Relaxed point defects in Fe3Co (Fm-3m)

Each is one defect in a periodic cell, named by the atoms that it adds and removes. Nearby atoms may have rearranged, and its site needn't be the most stable one. Unless it was free, the lattice is the bulk crystal's, which may come from another functional.

One interstitial He atom (Co16Fe48He, net moment 158.7 μB), relaxed in r2SCAN with the lattice free:
65
Lattice="-5.706 5.7101 5.7052 -5.7016 -5.7058 5.7052 5.7016 5.7058 5.7052" pbc="T T T"
Fe 1.408 1.523 1.586
Co -0.006 -0.005 2.86
Fe -0.013 2.87 2.872
Co 2.86 2.871 2.872
Fe -1.428 -1.422 4.28
Fe -1.429 1.424 4.282
Fe 1.424 1.424 4.296
Fe -1.409 4.267 4.269
Fe 4.261 4.272 4.273
Fe -2.852 -2.835 5.705
Co -2.856 0.005 5.705
Fe -0.003 -0.002 5.705
Fe -2.855 2.847 5.705
Co 0.003 2.851 5.705
Fe 2.847 2.852 5.705
Co -2.684 5.616 5.705
Fe 5.581 5.651 5.705
Fe -4.281 -1.413 7.13
Fe -1.428 -1.422 7.131
Fe -4.281 1.427 7.131
Fe -1.429 1.424 7.128
Fe 1.424 1.424 7.114
Fe -1.409 4.267 7.141
Fe 1.426 4.289 7.126
Fe 4.261 4.272 7.137
Fe -4.285 4.246 7.153
Fe -0.013 2.87 8.539
Co 2.86 2.871 8.538
Co -5.702 0.008 8.559
Fe -2.854 0.006 8.559
Co -0.006 -0.005 8.55
Fe -5.709 2.856 8.559
Co -2.854 2.853 8.559
Fe -2.857 5.709 8.557
Co -0.001 5.714 8.557
Fe 2.847 5.712 8.557
Fe -0.007 8.562 8.557
Co 2.848 8.559 8.557
Fe 1.408 1.523 9.824
Fe -4.276 -1.417 9.989
Fe -7.123 1.438 9.978
Fe -4.278 1.434 9.984
Fe -1.434 1.434 9.98
Fe -4.281 4.285 9.986
Fe -1.432 4.287 9.984
Fe 1.421 4.293 9.985
Fe -1.431 7.135 9.987
Fe 1.42 7.132 9.985
Fe 1.417 9.951 9.963
Fe -5.69 0.007 11.41
Co -2.865 0.006 11.41
He -9.958 0.681 11.41
Co -5.705 2.857 11.41
Fe -2.855 2.857 11.41
Co -0.017 2.882 11.41
Co -2.856 5.709 11.41
Fe -0.004 5.713 11.41
Co -0.006 8.556 11.41
Fe -7.123 1.438 12.843
Fe -4.278 1.434 12.837
Fe -1.434 1.434 12.841
Fe -4.281 4.285 12.834
Fe -1.432 4.287 12.837
Fe -1.431 7.135 12.834
Fe -2.857 5.709 14.263
